Relaxed crystal structures

FeSc2RuTe6 (P4/mmm), relaxed in r2SCAN+rVV10:
{"group": "P4/mmm", "cell": {"a": 5.321, "c": 8.6}, "sites": [["Fe", "1a", 0, 0, 0], ["Sc", "2e", 0, 0.5, 0.5], ["Ru", "1c", 0.5, 0.5, 0], ["Te", "2f", 0, 0.5, 0], ["Te", "2g", 0, 0, 0.313], ["Te", "2h", 0.5, 0.5, 0.3131]]}

FeSc2RuTe6 (R-3), relaxed in r2SCAN+rVV10:
{"group": "R-3", "cell": {"a": 6.955, "c": 18.352}, "sites": [["Fe", "3a", 0, 0, 0], ["Ru", "3b", 0, 0, 0.5], ["Sc", "6c", 0, 0, 0.3315], ["Te", "18f", 0.3426, 0.0149, 0.4232]]}

FeSc2RuTe6 (Pmn21), relaxed in r2SCAN+rVV10:
{"group": "Pmn2_1", "cell": {"a": 4.106, "b": 18.264, "c": 6.81}, "sites": [["Te", "2a", 0, 0.0101, 0.64], ["Ru", "2a", 0, 0.0677, 0.006], ["Te", "2a", 0, 0.1328, 0.36], ["Te", "2a", 0, 0.8489, 0.382], ["Sc", "2a", 0, 0.7713, 0.0235], ["Te", "2a", 0, 0.3263, 0.6726], ["Te", "2a", 0, 0.6887, 0.6673], ["Fe", "2a", 0, 0.596, -0.0069], ["Sc", "2a", 0, 0.4062, 0.0334], ["Te", "2a", 0, 0.5017, 0.3555]]}

FeSc2Te4 (C2/m), relaxed in r2SCAN+rVV10:
{"group": "I2/m", "cell": {"a": 7.067, "b": 4.116, "c": 12.87, "beta": 89.74}, "sites": [["Fe", "2a", 0, 0, 0], ["Sc", "4i", 0.9851, 0, 0.2513], ["Te", "4i", 0.3354, 0, 0.3782], ["Te", "4i", 0.3326, 0, 0.886]]}

FeSc2RuTe6 (Pm), relaxed in r2SCAN+rVV10:
{"group": "Pm", "cell": {"a": 7.095, "b": 4.061, "c": 9.483, "beta": 103.19}, "sites": [["Sc", "1a", 0.275, 0, 0.005], ["Sc", "1b", 0.731, 0.5, 0.9972], ["Ru", "1a", 0.1433, 0, 0.6858], ["Fe", "1b", 0.8595, 0.5, 0.3468], ["Te", "1a", 0.5277, 0, 0.8072], ["Te", "1b", 0.4817, 0.5, 0.1988], ["Te", "1a", 0.9738, 0, 0.1767], ["Te", "1b", 0.0292, 0.5, 0.8321], ["Te", "1a", 0.7949, 0, 0.5127], ["Te", "1b", 0.2073, 0.5, 0.5189]]}

ScRuTe3 (P21/m), no spin, relaxed in r2SCAN+rVV10:
{"group": "P2_1/m", "cell": {"a": 7.111, "b": 4.045, "c": 9.308, "beta": 102.71}, "sites": [["Sc", "2e", 0.2735, 0.25, 0.0046], ["Ru", "2e", 0.1479, 0.25, 0.6804], ["Te", "2e", 0.5262, 0.25, 0.8006], ["Te", "2e", 0.9746, 0.25, 0.1737], ["Te", "2e", 0.8022, 0.25, 0.496]]}

FeSc2Te4 (Pm), relaxed in r2SCAN+rVV10:
{"group": "Pm", "cell": {"a": 7.173, "b": 4.182, "c": 6.747, "beta": 88.92}, "sites": [["Sc", "1a", 0.99, 0, 0], ["Sc", "1b", 0.5171, 0.5, -0.0157], ["Te", "1a", 0.3315, 0, 0.2206], ["Te", "1b", 0.8309, 0.5, 0.2355], ["Te", "1a", 0.6805, 0, 0.7253], ["Te", "1b", 0.1643, 0.5, 0.7315], ["Fe", "1a", 0.3432, 0, 0.6051]]}

FeSc2RuTe6 (Pm), relaxed in r2SCAN+rVV10:
{"group": "Pm", "cell": {"a": 6.72, "b": 4.092, "c": 73.377, "beta": 89.45}, "sites": [["Ru", "1b", 0.497, 0.5, 0], ["Ru", "1a", -0.0042, 0, 0.035], ["Ru", "1b", 0.4915, 0.5, 0.0705], ["Ru", "1a", -0.0121, 0, 0.1058], ["Ru", "1b", 0.4841, 0.5, 0.1413], ["Ru", "1a", -0.0194, 0, 0.1766], ["Ru", "1b", 0.4768, 0.5, 0.2121], ["Ru", "1a", -0.0262, 0, 0.2475], ["Te", "1b", 0.1368, 0.5, 0.0158], ["Te", "1a", 0.6335, 0, 0.0192], ["Te", "1a", 0.3599, 0, 0.0507], ["Te", "1b", 0.8576, 0.5, 0.0549], ["Te", "1b", 0.1252, 0.5, 0.086], ["Te", "1a", 0.6247, 0, 0.0904], ["Te", "1a", 0.351, 0, 0.1215], ["Te", "1b", 0.8507, 0.5, 0.1257], ["Te", "1b", 0.1179, 0.5, 0.1569], ["Te", "1a", 0.6173, 0, 0.1612], ["Te", "1a", 0.3436, 0, 0.1923], ["Te", "1b", 0.8433, 0.5, 0.1966], ["Te", "1b", 0.1109, 0.5, 0.2275], ["Te", "1a", 0.6078, 0, 0.2321], ["Te", "1a", 0.3305, 0, 0.2633], ["Te", "1b", 0.8414, 0.5, 0.2672], ["Fe", "1b", 0.4881, 0.5, 0.2829], ["Fe", "1a", -0.0135, 0, 0.3742], ["Fe", "1b", 0.4904, 0.5, 0.4638], ["Fe", "1a", -0.0054, 0, 0.5535], ["Fe", "1b", 0.4988, 0.5, 0.6432], ["Fe", "1a", 0.003, 0, 0.733], ["Fe", "1b", 0.507, 0.5, 0.8226], ["Fe", "1a", 0.009, 0, 0.9119], ["Sc", "1a", -0.0037, 0, 0.329], ["Sc", "1b", 0.476, 0.5, 0.3297], ["Sc", "1a", 0.9779, 0, 0.4188], ["Sc", "1b", 0.4988, 0.5, 0.4191], ["Sc", "1a", 0.0028, 0, 0.5088], ["Sc", "1b", 0.4822, 0.5, 0.5084], ["Sc", "1a", 0.9864, 0, 0.5982], ["Sc", "1b", 0.507, 0.5, 0.5986], ["Sc", "1a", 0.0112, 0, 0.6883], ["Sc", "1b", 0.4906, 0.5, 0.6879], ["Sc", "1a", 0.9947, 0, 0.7777], ["Sc", "1b", 0.5153, 0.5, 0.778], ["Sc", "1a", 0.0194, 0, 0.8677], ["Sc", "1b", 0.4981, 0.5, 0.8673], ["Sc", "1a", 0.9978, 0, 0.9568], ["Sc", "1b", 0.5195, 0.5, 0.9566], ["Te", "1a", 0.6507, 0, 0.306], ["Te", "1b", 0.1482, 0.5, 0.3045], ["Te", "1a", 0.3258, 0, 0.3534], ["Te", "1b", 0.8217, 0.5, 0.3527], ["Te", "1a", 0.6466, 0, 0.3948], ["Te", "1b", 0.1551, 0.5, 0.3953], ["Te", "1a", 0.3217, 0, 0.4426], ["Te", "1b", 0.8301, 0.5, 0.443], ["Te", "1a", 0.6592, 0, 0.4849], ["Te", "1b", 0.1507, 0.5, 0.4845], ["Te", "1a", 0.3343, 0, 0.5327], ["Te", "1b", 0.8258, 0.5, 0.5323], ["Te", "1a", 0.6549, 0, 0.5743], ["Te", "1b", 0.1634, 0.5, 0.5747], ["Te", "1a", 0.33, 0, 0.6221], ["Te", "1b", 0.8385, 0.5, 0.6225], ["Te", "1a", 0.6676, 0, 0.6644], ["Te", "1b", 0.1591, 0.5, 0.664], ["Te", "1a", 0.3426, 0, 0.7122], ["Te", "1b", 0.8342, 0.5, 0.7118], ["Te", "1a", 0.6632, 0, 0.7538], ["Te", "1b", 0.1717, 0.5, 0.7542], ["Te", "1a", 0.3383, 0, 0.8015], ["Te", "1b", 0.8467, 0.5, 0.8019], ["Te", "1a", 0.6754, 0, 0.8439], ["Te", "1b", 0.1671, 0.5, 0.8435], ["Te", "1a", 0.3506, 0, 0.8917], ["Te", "1b", 0.8419, 0.5, 0.8912], ["Te", "1a", 0.6699, 0, 0.9329], ["Te", "1b", 0.1755, 0.5, 0.9337], ["Te", "1a", 0.3441, 0, 0.98], ["Te", "1b", 0.8503, 0.5, 0.9817]]}

FeSc2Te4 (P2/m), relaxed in r2SCAN+rVV10:
{"group": "P2/m", "cell": {"a": 7.191, "b": 4.124, "c": 6.513, "beta": 89.78}, "sites": [["Fe", "1a", 0, 0, 0], ["Sc", "1e", 0.5, 0.5, 0], ["Sc", "1c", 0, 0, 0.5], ["Te", "2m", 0.3268, 0, 0.2446], ["Te", "2n", 0.836, 0.5, 0.2447]]}

FeSc2RuTe6 (Pm), relaxed in r2SCAN+rVV10:
{"group": "Pm", "cell": {"a": 6.451, "b": 4.086, "c": 77.997, "beta": 89.76}, "sites": [["Ru", "1b", 0.485, 0.5, 0], ["Ru", "1a", -0.0004, 0, 0.033], ["Ru", "1b", 0.4973, 0.5, 0.0669], ["Ru", "1a", -0.0043, 0, 0.1006], ["Ru", "1b", 0.4936, 0.5, 0.1344], ["Ru", "1a", -0.0078, 0, 0.168], ["Ru", "1b", 0.4896, 0.5, 0.2022], ["Ru", "1a", -0.0115, 0, 0.235], ["Te", "1b", 0.1372, 0.5, 0.0155], ["Te", "1a", 0.6377, 0, 0.0173], ["Te", "1a", 0.3695, 0, 0.0479], ["Te", "1b", 0.8633, 0.5, 0.0521], ["Te", "1b", 0.1304, 0.5, 0.0818], ["Te", "1a", 0.6295, 0, 0.0858], ["Te", "1a", 0.3611, 0, 0.1156], ["Te", "1b", 0.8611, 0.5, 0.1195], ["Te", "1b", 0.1267, 0.5, 0.1493], ["Te", "1a", 0.6262, 0, 0.1533], ["Te", "1a", 0.3571, 0, 0.1832], ["Te", "1b", 0.8581, 0.5, 0.187], ["Te", "1b", 0.1225, 0.5, 0.2168], ["Te", "1a", 0.6268, 0, 0.221], ["Te", "1a", 0.3483, 0, 0.2506], ["Te", "1b", 0.8753, 0.5, 0.2557], ["Sc", "1b", 0.4886, 0.5, 0.2745], ["Te", "1a", 0.7074, 0, 0.2927], ["Te", "1b", 0.2196, 0.5, 0.3053], ["Fe", "1a", 0.4561, 0, 0.3212], ["Fe", "1a", 0.4759, 0, 0.4122], ["Fe", "1a", 0.4867, 0, 0.5027], ["Fe", "1a", 0.4973, 0, 0.5932], ["Fe", "1a", 0.5079, 0, 0.6837], ["Fe", "1a", 0.5185, 0, 0.7743], ["Fe", "1a", 0.529, 0, 0.8648], ["Fe", "1a", 0.5553, 0, 0.9545], ["Sc", "1a", 0.9651, 0, 0.3223], ["Sc", "1a", 0.9758, 0, 0.4122], ["Sc", "1a", 0.9866, 0, 0.5027], ["Sc", "1a", -0.0027, 0, 0.5932], ["Sc", "1a", 0.0079, 0, 0.6837], ["Sc", "1a", 0.0185, 0, 0.7743], ["Sc", "1a", 0.0294, 0, 0.8648], ["Sc", "1a", 0.029, 0, 0.9553], ["Sc", "1b", 0.97, 0.5, 0.3669], ["Sc", "1b", 0.9812, 0.5, 0.4574], ["Sc", "1b", -0.0081, 0.5, 0.548], ["Sc", "1b", 0.0025, 0.5, 0.6385], ["Sc", "1b", 0.0132, 0.5, 0.729], ["Sc", "1b", 0.0238, 0.5, 0.8195], ["Sc", "1b", 0.0344, 0.5, 0.91], ["Te", "1b", 0.6965, 0.5, 0.337], ["Te", "1a", 0.229, 0, 0.3518], ["Te", "1a", 0.7137, 0, 0.3822], ["Te", "1b", 0.2441, 0.5, 0.3968], ["Te", "1b", 0.7073, 0.5, 0.4276], ["Te", "1a", 0.238, 0, 0.4422], ["Te", "1a", 0.7245, 0, 0.4727], ["Te", "1b", 0.255, 0.5, 0.4874], ["Te", "1b", 0.7181, 0.5, 0.5181], ["Te", "1a", 0.2486, 0, 0.5327], ["Te", "1a", 0.7352, 0, 0.5633], ["Te", "1b", 0.2657, 0.5, 0.5779], ["Te", "1b", 0.7288, 0.5, 0.6086], ["Te", "1a", 0.2593, 0, 0.6232], ["Te", "1a", 0.7458, 0, 0.6538], ["Te", "1b", 0.2763, 0.5, 0.6684], ["Te", "1b", 0.7394, 0.5, 0.6991], ["Te", "1a", 0.2699, 0, 0.7137], ["Te", "1a", 0.7565, 0, 0.7443], ["Te", "1b", 0.287, 0.5, 0.7589], ["Te", "1b", 0.75, 0.5, 0.7896], ["Te", "1a", 0.2806, 0, 0.8043], ["Te", "1a", 0.7671, 0, 0.8348], ["Te", "1b", 0.2977, 0.5, 0.8494], ["Te", "1b", 0.7608, 0.5, 0.8801], ["Te", "1a", 0.2912, 0, 0.8948], ["Te", "1a", 0.7732, 0, 0.925], ["Te", "1b", 0.2978, 0.5, 0.9403], ["Te", "1b", 0.7764, 0.5, 0.9734], ["Te", "1a", 0.3224, 0, 0.9825]]}

FeSc2RuTe6 (Pc), relaxed in r2SCAN+rVV10:
{"group": "Pc", "cell": {"a": 10.239, "b": 7.18, "c": 7.011, "beta": 87.78}, "sites": [["Ru", "2a", 0.112, 0.2608, 0.04], ["Fe", "2a", 0.4068, 0.2426, 0.5504], ["Sc", "2a", 0.9219, 0.2687, 0.4234], ["Sc", "2a", 0.5976, 0.2334, 0.9249], ["Te", "2a", 0.1834, 0.41, 0.3798], ["Te", "2a", 0.8505, 0.3718, 0.0551], ["Te", "2a", 0.3308, 0.1016, 0.9189], ["Te", "2a", 0.6657, 0.1258, 0.5487], ["Te", "2a", 0.0195, 0.9396, 0.2367], ["Te", "2a", 0.495, 0.5537, 0.7436]]}

Sc2Te3 (Pbcn), no spin, relaxed in r2SCAN+rVV10:
{"group": "Pbcn", "cell": {"a": 10.602, "b": 7.322, "c": 7.609}, "sites": [["Sc", "8d", 0.0996, 0.253, 0.0503], ["Te", "8d", 0.1593, 0.3917, 0.4055], ["Te", "4c", 0, 0.9413, 0.25]]}

FeSc2RuTe6 (F222), relaxed in r2SCAN+rVV10:
{"group": "F222", "cell": {"a": 11.467, "b": 8.084, "c": 22.987}, "sites": [["Ru", "8g", 0, 0, 0.0674], ["Fe", "8h", 0.25, 0.25, 0.183], ["Sc", "8g", 0, 0, 0.2533], ["Sc", "8h", 0.25, 0.25, -0.0042], ["Te", "8f", 0, 0.2609, 0], ["Te", "8i", 0.25, -0.0209, 0.25], ["Te", "16k", 0.0131, 0.2358, 0.1593], ["Te", "16k", 0.2364, 0.0085, 0.0869]]}

FeSc2Te4 (P2/m), relaxed in r2SCAN+rVV10:
{"group": "P2/m", "cell": {"a": 7.052, "b": 4.125, "c": 6.465, "beta": 89.19}, "sites": [["Sc", "1a", 0, 0, 0], ["Sc", "1e", 0.5, 0.5, 0], ["Fe", "1c", 0, 0, 0.5], ["Te", "2m", 0.3321, 0, 0.2574], ["Te", "2n", 0.8311, 0.5, 0.2699]]}

FeSc2RuTe6 (R-3), relaxed in r2SCAN+rVV10:
{"group": "R-3", "cell": {"a": 6.951, "c": 147.914}, "sites": [["Fe", "6c", 0, 0, 0.0204], ["Fe", "6c", 0, 0, 0.3153], ["Fe", "6c", 0, 0, 0.3328], ["Fe", "6c", 0, 0, 0.3517], ["Sc", "6c", 0, 0, 0.0399], ["Sc", "6c", 0, 0, 0.0639], ["Sc", "6c", 0, 0, 0.1103], ["Sc", "6c", 0, 0, 0.2231], ["Sc", "6c", 0, 0, 0.2697], ["Sc", "6c", 0, 0, 0.3965], ["Sc", "6c", 0, 0, 0.4199], ["Sc", "6c", 0, 0, 0.4437], ["Ru", "6c", 0, 0, 0.1316], ["Ru", "6c", 0, 0, 0.1667], ["Ru", "6c", 0, 0, 0.2018], ["Ru", "6c", 0, 0, 0.4823], ["Te", "18f", 0.001, 0.3268, 0.0095], ["Te", "18f", -0.0001, 0.3297, 0.5444], ["Te", "18f", 0, 0.3609, 0.4742], ["Te", "18f", 0, 0.6462, 0.4907], ["Te", "18f", 0.0001, 0.6651, 0.568], ["Te", "18f", -0.0006, 0.6576, 0.029], ["Te", "18f", -0.0004, 0.6689, 0.2814], ["Te", "18f", 0.0007, 0.6692, 0.7422]]}
